Relaxed structures from a DFT study of interstitial H near the interface of pseudomorphic Si0.75Ge0.25 on Si(001)

They can include metastable forms and reference structures, such as a clean host or a free molecule. Learned potentials proposed many of the starting structures, and made any amorphous part.

A periodic cell (Ge30HSi210, charge -1), relaxed in r2SCAN:
241
Lattice="12.174 0 0 0 12.174 0 0 0 32.9198" pbc="T T T"
Si 7.916 0.599 0.692
Si 11.564 1.854 0.695
Si 3.04 3.031 0.712
Si 6.682 4.287 0.693
Ge 10.346 5.477 0.717
Si 1.831 6.684 0.711
Si 5.472 7.925 0.71
Ge 9.123 9.135 0.719
Ge 0.63 10.309 0.695
Si 4.27 11.563 0.718
Ge 0.013 0.027 2.091
Si 3.659 1.214 2.083
Ge 7.311 2.444 2.086
Si 10.973 3.637 2.107
Si 2.413 4.85 2.062
Si 6.109 6.108 2.06
Si 9.754 7.309 2.125
Si 1.233 8.48 2.111
Si 4.86 9.738 2.092
Si 8.475 10.979 2.093
Ge 4.252 5.497 3.443
Si 7.914 6.711 3.443
Si 1.863 0.612 3.47
Si 5.47 1.796 3.463
Si 9.166 3.036 3.476
Si 0.611 4.276 3.46
Si 11.585 7.895 3.481
Si 3.042 9.134 3.47
Si 6.674 10.352 3.467
Ge 10.31 11.568 3.502
Si 6.09 0.003 4.843
Si 3.617 7.319 4.847
Si 7.299 8.517 4.799
Si 10.98 9.71 4.836
Si 2.464 10.974 4.825
Si 9.726 1.252 4.89
Ge 1.216 2.438 4.873
Ge 4.871 3.623 4.878
Ge 8.535 4.879 4.859
Si 0.018 6.077 4.858
Si 7.895 0.649 6.218
Si 10.395 5.463 6.246
Si 1.831 6.683 6.235
Ge 5.483 7.886 6.213
Ge 9.141 9.081 6.209
Ge 0.627 10.361 6.233
Si 4.258 11.613 6.2
Si 11.538 1.83 6.271
Si 3.034 3.057 6.292
Si 6.705 4.252 6.264
Si 0.002 0.03 7.64
Si 3.658 1.224 7.618
Si 7.304 2.44 7.624
Si 10.963 3.654 7.644
Si 2.448 4.886 7.642
Si 6.069 6.044 7.627
Si 9.742 7.244 7.614
Si 1.232 8.5 7.6
Ge 4.864 9.786 7.602
Ge 8.547 10.989 7.606
Si 7.914 6.636 8.943
Si 1.834 0.63 8.988
Si 5.476 1.849 8.984
Si 9.127 3.034 9
Si 0.621 4.273 9.005
Si 4.259 5.488 9.025
Ge 11.569 7.916 9.006
Ge 3.029 9.102 9.04
Si 6.711 10.363 8.969
Si 10.383 11.573 9.024
Ge 7.358 8.512 10.294
Ge 6.118 0.017 10.378
Si 9.732 1.21 10.366
Si 1.254 2.454 10.36
Si 4.861 3.649 10.37
Si 8.486 4.848 10.357
Si 0.052 6.084 10.394
Si 10.964 9.762 10.414
Si 2.382 10.981 10.358
Ge 3.83 7.322 10.527
Ge 11.59 1.795 11.745
Si 6.682 4.232 11.747
Ge 10.333 5.51 11.731
Si 7.956 0.615 11.789
Si 3.043 3.069 11.76
Si 1.861 6.696 11.767
Si 9.136 9.15 11.758
Si 0.619 10.344 11.762
Ge 4.2 11.601 11.754
Si 5.813 7.982 12.026
H 7.08 8.425 12.943
Si 3.605 1.256 13.145
Si 7.322 2.439 13.124
Si 2.431 4.879 13.141
Si 9.678 7.328 13.13
Si 1.227 8.515 13.114
Si 8.516 10.949 13.143
Ge 10.948 3.655 13.173
Si 6.089 5.985 13.193
Ge 4.813 9.773 13.215
Si 0.006 12.129 13.159
Si 1.822 0.574 14.515
Ge 5.473 1.827 14.528
Si 9.088 3.068 14.539
Si 0.639 4.258 14.516
Si 4.242 5.455 14.533
Si 7.897 6.679 14.526
Ge 11.539 7.936 14.493
Si 6.709 10.361 14.544
Si 10.341 11.547 14.506
Si 2.978 9.113 14.561
Ge 9.714 1.213 15.903
Ge 1.225 2.419 15.914
Si 4.864 3.671 15.929
Si 8.52 4.884 15.917
Ge 0.011 6.072 15.922
Si 3.653 7.295 15.897
Si 7.301 8.516 15.884
Si 10.936 9.763 15.913
Si 2.414 10.946 15.912
Si 6.089 12.152 15.928
Si 7.876 0.602 17.307
Si 11.551 1.825 17.308
Si 3.07 3.043 17.303
Si 6.697 4.27 17.277
Si 10.329 5.457 17.299
Si 1.859 6.7 17.297
Si 5.481 7.917 17.258
Si 9.114 9.125 17.265
Si 0.589 10.358 17.277
Si 4.248 11.556 17.268
Si 3.653 1.204 18.646
Si 7.295 2.443 18.648
Si 6.083 6.094 18.635
Si 9.735 7.305 18.635
Si 1.216 8.529 18.637
Si 4.862 9.733 18.631
Si 8.51 10.945 18.644
Si 10.95 3.649 18.663
Si 2.441 4.867 18.656
Si 12.162 12.171 18.655
Si 1.822 0.607 20.006
Si 5.475 1.823 20.01
Si 9.121 3.041 20.014
Si 0.609 4.26 20.011
Si 4.266 5.48 20.009
Si 7.909 6.7 20
Si 11.563 7.911 19.996
Si 3.04 9.133 20.001
Si 6.684 10.341 20.002
Si 10.335 11.559 20.008
Si 9.73 1.212 21.37
Si 1.216 2.433 21.369
Si 4.868 3.651 21.369
Si 8.516 4.873 21.366
Si 12.172 6.089 21.365
Si 3.648 7.306 21.365
Si 7.298 8.52 21.367
Si 10.953 9.734 21.364
Si 2.433 10.956 21.367
Si 6.085 12.169 21.367
Si 7.908 0.603 22.731
Si 11.56 1.824 22.726
Si 3.041 3.044 22.729
Si 6.694 4.26 22.729
Si 10.345 5.479 22.725
Si 1.823 6.697 22.726
Si 5.474 7.912 22.728
Si 9.126 9.128 22.727
Si 0.605 10.346 22.725
Si 4.258 11.565 22.728
Si 12.171 -0.001 24.088
Si 3.65 1.218 24.088
Si 7.302 2.432 24.089
Si 10.953 3.652 24.087
Si 2.431 4.871 24.088
Si 6.083 6.086 24.089
Si 9.736 7.303 24.088
Si 1.214 8.522 24.088
Si 4.867 9.739 24.088
Si 8.52 10.953 24.091
Si 1.823 0.61 25.448
Si 5.476 1.825 25.449
Si 9.128 3.041 25.449
Si 0.605 4.262 25.448
Si 4.257 5.478 25.448
Si 7.911 6.693 25.449
Si 11.562 7.913 25.45
Si 3.041 9.132 25.448
Si 6.693 10.345 25.45
Si 10.347 11.565 25.451
Si 9.738 1.218 26.814
Si 1.216 2.437 26.811
Si 4.867 3.651 26.808
Si 8.518 4.865 26.81
Si 12.17 6.087 26.812
Si 3.65 7.305 26.806
Si 7.305 8.519 26.809
Si 10.956 9.739 26.812
Si 2.434 10.959 26.808
Si 6.084 12.172 26.81
Si 7.909 0.608 28.171
Si 11.566 1.829 28.174
Si 3.044 3.045 28.171
Si 6.691 4.257 28.172
Si 10.343 5.474 28.171
Si 1.826 6.698 28.169
Si 5.477 7.909 28.165
Si 9.129 9.132 28.172
Si 0.61 10.349 28.169
Si 4.258 11.566 28.172
Si 0.005 0.001 29.531
Si 3.652 1.221 29.535
Si 7.299 2.431 29.535
Si 10.956 3.653 29.54
Si 2.436 4.873 29.53
Si 6.079 6.084 29.53
Si 9.733 7.301 29.528
Si 1.221 8.525 29.531
Si 4.872 9.735 29.525
Si 8.521 10.959 29.534
Si 1.828 0.609 30.896
Si 5.475 1.826 30.904
Si 9.124 3.04 30.895
Si 0.616 4.265 30.893
Si 4.256 5.48 30.9
Si 7.903 6.696 30.886
Si 11.564 7.909 30.88
Si 3.054 9.125 30.891
Si 6.692 10.349 30.891
Si 10.352 11.573 30.889
Si 8.497 4.867 32.242
Si 0.02 6.098 32.247
Si 7.278 8.515 32.247
Si 10.954 9.735 32.225
Si 2.473 10.959 32.243
Si 9.743 1.218 32.262
Si 1.221 2.437 32.257
Si 4.859 3.653 32.265
Si 3.651 7.305 32.269
Si 6.087 12.171 32.262

A periodic cell (Ge30HSi210, charge -1), relaxed in r2SCAN:
241
Lattice="12.174 0 0 0 12.174 0 0 0 32.9198" pbc="T T T"
Si 7.918 0.6 0.691
Si 11.565 1.857 0.695
Si 3.04 3.035 0.713
Si 6.683 4.289 0.693
Ge 10.347 5.478 0.718
Si 1.832 6.687 0.712
Si 5.473 7.926 0.709
Ge 9.124 9.136 0.718
Ge 0.631 10.311 0.695
Si 4.272 11.566 0.718
Ge 0.014 0.029 2.089
Si 3.663 1.218 2.082
Ge 7.316 2.446 2.084
Si 10.973 3.637 2.108
Si 2.412 4.854 2.065
Si 6.11 6.111 2.06
Si 9.754 7.312 2.125
Si 1.234 8.482 2.112
Si 4.86 9.739 2.09
Si 8.477 10.98 2.092
Ge 4.253 5.499 3.444
Si 7.915 6.712 3.444
Si 1.865 0.615 3.466
Si 5.476 1.8 3.461
Si 9.167 3.036 3.479
Si 0.608 4.28 3.463
Si 11.585 7.898 3.482
Si 3.044 9.137 3.471
Si 6.674 10.352 3.464
Ge 10.311 11.57 3.501
Si 6.091 0.004 4.838
Si 3.619 7.322 4.848
Si 7.3 8.519 4.799
Si 10.977 9.713 4.836
Si 2.464 10.979 4.823
Si 9.727 1.25 4.893
Ge 1.218 2.44 4.869
Ge 4.881 3.628 4.878
Ge 8.539 4.881 4.861
Si 0.01 6.081 4.863
Si 7.892 0.643 6.217
Si 1.83 6.686 6.231
Ge 5.486 7.886 6.215
Ge 9.14 9.084 6.211
Ge 0.624 10.368 6.229
Si 4.258 11.622 6.195
Si 11.543 1.834 6.268
Si 3.043 3.051 6.282
Si 6.713 4.258 6.271
Si 10.388 5.469 6.259
Si 0.006 0.037 7.639
Si 3.662 1.228 7.624
Si 7.309 2.436 7.618
Si 10.963 3.651 7.642
Si 2.448 4.878 7.622
Si 6.097 6.059 7.64
Si 9.725 7.251 7.628
Si 1.212 8.5 7.593
Ge 4.874 9.797 7.591
Ge 8.541 10.985 7.612
Si 1.839 0.629 8.993
Si 5.481 1.864 8.986
Si 9.123 3.034 8.993
Si 0.633 4.262 8.991
Si 4.272 5.454 8.999
Si 7.916 6.66 8.998
Ge 11.56 7.913 9.014
Ge 3.013 9.144 9.007
Si 6.699 10.373 8.982
Si 10.384 11.583 9.017
Ge 6.121 0.035 10.377
Si 9.735 1.217 10.366
Si 1.259 2.452 10.363
Si 4.879 3.654 10.394
Si 8.509 4.844 10.366
Si 0.07 6.066 10.377
Ge 3.675 7.278 10.425
Ge 7.313 8.543 10.363
Si 10.971 9.781 10.407
Si 2.385 10.986 10.38
Ge 11.598 1.778 11.748
Ge 10.391 5.444 11.707
Si 9.137 9.223 11.743
Si 7.953 0.639 11.791
Si 3.049 3.059 11.763
Si 6.701 4.274 11.764
Si 1.823 6.682 11.804
Si 5.521 7.884 11.801
Si 0.624 10.326 11.777
Ge 4.229 11.581 11.766
H 8.131 6.766 12.004
Si 9.39 7.222 12.917
Si 3.613 1.242 13.149
Si 7.317 2.463 13.127
Ge 10.978 3.632 13.187
Si 2.435 4.861 13.157
Si 6.099 6.071 13.175
Si 1.194 8.503 13.15
Ge 4.871 9.709 13.187
Si 8.536 10.989 13.158
Si 0.014 12.118 13.162
Ge 11.393 7.894 14.392
Si 1.827 0.571 14.518
Ge 5.476 1.831 14.529
Si 9.092 3.077 14.537
Si 0.643 4.261 14.54
Si 4.253 5.477 14.521
Si 2.998 9.097 14.542
Si 6.733 10.352 14.549
Si 10.359 11.548 14.529
Si 7.864 6.685 14.607
Ge 9.72 1.222 15.906
Ge 1.231 2.416 15.921
Si 4.865 3.683 15.92
Si 8.512 4.875 15.941
Ge 12.169 6.112 15.891
Si 3.645 7.292 15.904
Si 7.306 8.531 15.934
Si 10.952 9.727 15.888
Si 2.425 10.934 15.899
Si 6.084 12.148 15.92
Si 7.881 0.593 17.3
Si 11.556 1.827 17.314
Si 3.075 3.049 17.301
Si 6.689 4.261 17.288
Si 10.341 5.465 17.293
Si 1.841 6.698 17.291
Si 5.466 7.922 17.27
Si 9.141 9.137 17.276
Si 0.589 10.348 17.259
Si 4.247 11.551 17.267
Si 3.659 1.207 18.642
Si 7.29 2.431 18.649
Si 6.082 6.096 18.638
Si 9.737 7.304 18.637
Si 1.215 8.529 18.634
Si 4.855 9.736 18.643
Si 8.517 10.947 18.649
Si 12.171 12.163 18.646
Si 10.951 3.654 18.66
Si 2.438 4.872 18.652
Si 1.825 0.608 20.002
Si 5.474 1.817 20.015
Si 9.121 3.039 20.009
Si 0.61 4.262 20.01
Si 4.263 5.48 20.008
Si 7.91 6.7 20
Si 11.565 7.913 19.997
Si 3.032 9.135 20.006
Si 6.687 10.341 20.004
Si 10.343 11.562 20.008
Si 9.735 1.214 21.369
Si 1.218 2.434 21.366
Si 4.868 3.651 21.368
Si 8.515 4.871 21.363
Si -0.001 6.091 21.365
Si 3.647 7.307 21.366
Si 7.299 8.519 21.368
Si 10.953 9.735 21.365
Si 2.431 10.959 21.369
Si 6.085 12.166 21.371
Si 7.912 0.603 22.73
Si 11.564 1.826 22.726
Si 3.041 3.045 22.728
Si 6.694 4.259 22.728
Si 10.345 5.479 22.723
Si 1.823 6.698 22.728
Si 5.473 7.912 22.728
Si 9.127 9.128 22.727
Si 0.603 10.349 22.727
Si 4.257 11.564 22.73
Si 12.17 0.001 24.089
Si 3.651 1.219 24.088
Si 7.304 2.432 24.088
Si 10.955 3.653 24.086
Si 2.432 4.871 24.088
Si 6.084 6.086 24.088
Si 9.737 7.302 24.087
Si 1.215 8.524 24.089
Si 4.867 9.738 24.09
Si 8.521 10.954 24.092
Si 1.824 0.611 25.448
Si 5.477 1.825 25.448
Si 9.13 3.041 25.448
Si 0.606 4.263 25.449
Si 4.259 5.478 25.448
Si 7.912 6.693 25.448
Si 11.562 7.913 25.449
Si 3.041 9.132 25.449
Si 6.694 10.346 25.45
Si 10.347 11.566 25.453
Si 6.085 -0.001 26.81
Si 9.739 1.219 26.815
Si 1.216 2.438 26.811
Si 4.869 3.651 26.808
Si 8.519 4.866 26.81
Si 12.172 6.088 26.812
Si 3.651 7.305 26.807
Si 7.306 8.52 26.809
Si 10.957 9.74 26.811
Si 2.435 10.96 26.809
Si 7.909 0.609 28.172
Si 11.567 1.83 28.175
Si 3.045 3.046 28.171
Si 6.692 4.258 28.171
Si 10.344 5.475 28.171
Si 1.827 6.699 28.169
Si 5.478 7.91 28.165
Si 9.13 9.132 28.172
Si 0.611 10.35 28.169
Si 4.259 11.567 28.173
Si 0.006 0.002 29.53
Si 3.653 1.222 29.535
Si 7.299 2.433 29.535
Si 10.957 3.655 29.54
Si 2.437 4.874 29.53
Si 6.08 6.085 29.529
Si 9.735 7.302 29.528
Si 1.222 8.526 29.531
Si 4.873 9.736 29.525
Si 8.522 10.96 29.534
Si 1.829 0.61 30.896
Si 5.475 1.828 30.904
Si 9.125 3.041 30.895
Si 0.617 4.266 30.894
Si 4.257 5.481 30.9
Si 7.904 6.697 30.886
Si 11.565 7.909 30.88
Si 3.055 9.127 30.891
Si 6.693 10.35 30.891
Si 10.353 11.574 30.888
Si 8.498 4.869 32.242
Si 0.021 6.099 32.249
Si 7.278 8.517 32.246
Si 10.956 9.736 32.225
Si 2.475 10.961 32.244
Si 9.744 1.22 32.261
Si 1.222 2.439 32.257
Si 4.859 3.655 32.266
Si 3.652 7.306 32.268
Si 6.089 12.172 32.261

A periodic cell (Ge30HSi210, net moment 1 μB), relaxed in r2SCAN:
241
Lattice="12.174 0 0 0 12.174 0 0 0 32.9198" pbc="T T T"
Si 7.918 0.599 0.689
Si 11.567 1.855 0.694
Si 3.041 3.032 0.711
Si 6.684 4.286 0.692
Ge 10.347 5.475 0.717
Si 1.833 6.685 0.711
Si 5.473 7.925 0.708
Ge 9.125 9.135 0.716
Ge 0.631 10.31 0.692
Si 4.273 11.564 0.715
Ge 0.018 0.027 2.088
Si 3.665 1.216 2.08
Ge 7.315 2.443 2.084
Si 10.973 3.633 2.107
Si 2.411 4.85 2.062
Si 6.11 6.108 2.057
Si 9.755 7.309 2.121
Si 1.234 8.482 2.109
Si 4.861 9.738 2.088
Si 8.477 10.979 2.089
Ge 4.253 5.496 3.439
Si 7.916 6.71 3.439
Si 1.871 0.61 3.467
Si 5.475 1.797 3.461
Si 9.167 3.03 3.478
Si 0.609 4.275 3.462
Si 11.586 7.896 3.477
Si 3.043 9.138 3.467
Si 6.675 10.352 3.461
Ge 10.312 11.57 3.495
Si 6.092 0.002 4.838
Si 3.615 7.319 4.839
Si 7.301 8.517 4.792
Si 10.98 9.714 4.827
Si 2.472 10.977 4.827
Si 9.727 1.244 4.894
Ge 1.22 2.434 4.868
Ge 4.876 3.626 4.875
Ge 8.538 4.878 4.854
Si 0.012 6.078 4.858
Si 7.892 0.636 6.22
Si 1.83 6.683 6.227
Ge 5.481 7.886 6.201
Ge 9.142 9.085 6.199
Ge 0.625 10.37 6.222
Si 4.268 11.619 6.205
Si 11.546 1.824 6.267
Si 3.04 3.05 6.285
Si 6.713 4.253 6.261
Si 10.389 5.465 6.251
Si 0.006 0.028 7.644
Si 3.666 1.23 7.627
Si 7.308 2.435 7.614
Si 10.974 3.65 7.632
Si 2.441 4.876 7.626
Si 6.082 6.056 7.618
Si 9.732 7.254 7.613
Si 1.213 8.502 7.58
Ge 4.885 9.785 7.598
Ge 8.543 10.975 7.614
Si 1.841 0.632 8.993
Si 5.49 1.862 8.991
Si 9.138 3.018 8.976
Si 0.626 4.268 9.002
Si 4.275 5.447 8.995
Si 7.906 6.659 8.958
Ge 11.563 7.917 8.999
Ge 3.008 9.147 8.997
Si 6.713 10.351 8.998
Si 10.38 11.575 9.024
Si 8.517 4.847 10.303
Ge 6.118 0.021 10.373
Si 9.739 1.211 10.369
Si 1.267 2.457 10.361
Si 4.888 3.657 10.393
Si 0.044 6.082 10.38
Ge 3.661 7.274 10.404
Ge 7.319 8.502 10.378
Si 10.956 9.76 10.409
Si 2.381 10.986 10.376
Ge 11.599 1.798 11.746
Ge 10.332 5.508 11.71
Si 7.954 0.606 11.782
Si 3.061 3.062 11.766
Si 6.8 4.29 11.842
Si 1.817 6.678 11.792
Si 5.49 7.891 11.787
Si 9.142 9.153 11.779
Si 0.608 10.341 11.769
Ge 4.222 11.583 11.763
H 8.017 4.82 12.795
Si 9.685 7.322 13.133
Si 1.233 8.523 13.126
Si 3.604 1.24 13.151
Si 7.312 2.395 13.151
Ge 10.939 3.657 13.167
Si 2.433 4.864 13.152
Si 6.045 6.107 13.191
Ge 4.875 9.72 13.188
Si 8.531 10.958 13.157
Si 0.006 12.132 13.163
Si 1.82 0.572 14.519
Ge 5.458 1.815 14.54
Si 9.082 3.055 14.538
Si 0.629 4.253 14.518
Si 4.23 5.479 14.545
Si 7.886 6.714 14.534
Ge 11.542 7.938 14.505
Si 10.351 11.554 14.521
Si 3.013 9.106 14.553
Si 6.728 10.358 14.555
Ge 9.723 1.218 15.918
Ge 1.223 2.418 15.916
Si 4.867 3.679 15.924
Si 8.499 4.885 15.897
Ge 0.011 6.07 15.926
Si 3.645 7.301 15.919
Si 7.313 8.531 15.917
Si 10.942 9.766 15.922
Si 2.428 10.942 15.903
Si 6.081 12.146 15.934
Si 7.88 0.594 17.306
Si 11.557 1.824 17.319
Si 3.069 3.051 17.298
Si 6.693 4.274 17.28
Si 10.314 5.463 17.286
Si 1.85 6.701 17.311
Si 5.479 7.92 17.27
Si 9.129 9.136 17.285
Si 0.602 10.355 17.276
Si 4.247 11.55 17.278
Si 3.657 1.211 18.643
Si 7.294 2.44 18.644
Si 6.083 6.096 18.642
Si 9.734 7.303 18.641
Si 1.214 8.531 18.647
Si 4.861 9.733 18.645
Si 10.942 3.654 18.657
Si 2.439 4.867 18.66
Si 8.513 10.95 18.658
Si 12.172 12.169 18.656
Si 1.828 0.609 20.008
Si 5.476 1.825 20.01
Si 9.119 3.04 20.012
Si 0.603 4.264 20.009
Si 4.264 5.481 20.014
Si 7.908 6.7 20.006
Si 11.562 7.911 20.003
Si 3.039 9.133 20.011
Si 6.686 10.342 20.012
Si 10.343 11.562 20.013
Si 9.734 1.215 21.372
Si 1.214 2.436 21.367
Si 4.868 3.652 21.371
Si 8.515 4.871 21.367
Si 12.172 6.09 21.369
Si 3.648 7.306 21.372
Si 7.299 8.52 21.373
Si 10.952 9.735 21.369
Si 2.435 10.959 21.372
Si 6.086 12.173 21.37
Si 7.911 0.605 22.732
Si 11.562 1.826 22.729
Si 3.039 3.046 22.728
Si 6.694 4.26 22.732
Si 10.344 5.478 22.727
Si 1.823 6.697 22.731
Si 5.474 7.912 22.733
Si 9.127 9.129 22.732
Si 0.606 10.348 22.728
Si 4.26 11.567 22.732
Si 12.171 0 24.09
Si 3.65 1.22 24.09
Si 7.304 2.433 24.09
Si 10.955 3.653 24.089
Si 2.432 4.87 24.09
Si 6.084 6.086 24.092
Si 9.737 7.302 24.091
Si 1.215 8.524 24.091
Si 4.869 9.74 24.091
Si 8.521 10.955 24.094
Si 1.824 0.611 25.45
Si 5.477 1.826 25.449
Si 3.042 9.133 25.45
Si 9.13 3.041 25.45
Si 0.606 4.263 25.451
Si 4.258 5.477 25.45
Si 7.913 6.693 25.451
Si 11.563 7.913 25.451
Si 6.694 10.346 25.453
Si 10.347 11.566 25.453
Si 6.084 0 26.811
Si 9.739 1.219 26.815
Si 1.217 2.437 26.812
Si 4.869 3.651 26.81
Si 8.519 4.866 26.812
Si 12.172 6.088 26.813
Si 3.651 7.305 26.808
Si 7.306 8.52 26.811
Si 10.957 9.739 26.812
Si 2.435 10.96 26.81
Si 7.91 0.608 28.172
Si 11.567 1.829 28.175
Si 3.045 3.045 28.171
Si 6.692 4.257 28.173
Si 10.345 5.474 28.172
Si 1.827 6.698 28.17
Si 5.479 7.91 28.166
Si 9.131 9.132 28.173
Si 0.611 10.349 28.17
Si 4.259 11.567 28.173
Si 0.006 0.001 29.53
Si 3.653 1.221 29.535
Si 7.3 2.432 29.536
Si 10.957 3.654 29.54
Si 2.438 4.873 29.53
Si 6.08 6.084 29.53
Si 9.735 7.301 29.528
Si 1.222 8.525 29.531
Si 4.873 9.735 29.524
Si 8.522 10.959 29.534
Si 1.829 0.609 30.896
Si 5.476 1.827 30.903
Si 9.126 3.039 30.895
Si 0.617 4.265 30.893
Si 4.258 5.48 30.899
Si 7.905 6.696 30.886
Si 11.565 7.908 30.88
Si 3.055 9.125 30.891
Si 6.693 10.349 30.89
Si 10.353 11.573 30.888
Si 8.499 4.867 32.241
Si 0.022 6.098 32.248
Si 7.279 8.515 32.245
Si 10.956 9.736 32.223
Si 2.475 10.96 32.242
Si 9.745 1.218 32.261
Si 1.222 2.438 32.256
Si 4.86 3.654 32.265
Si 3.652 7.304 32.268
Si 6.089 12.171 32.26
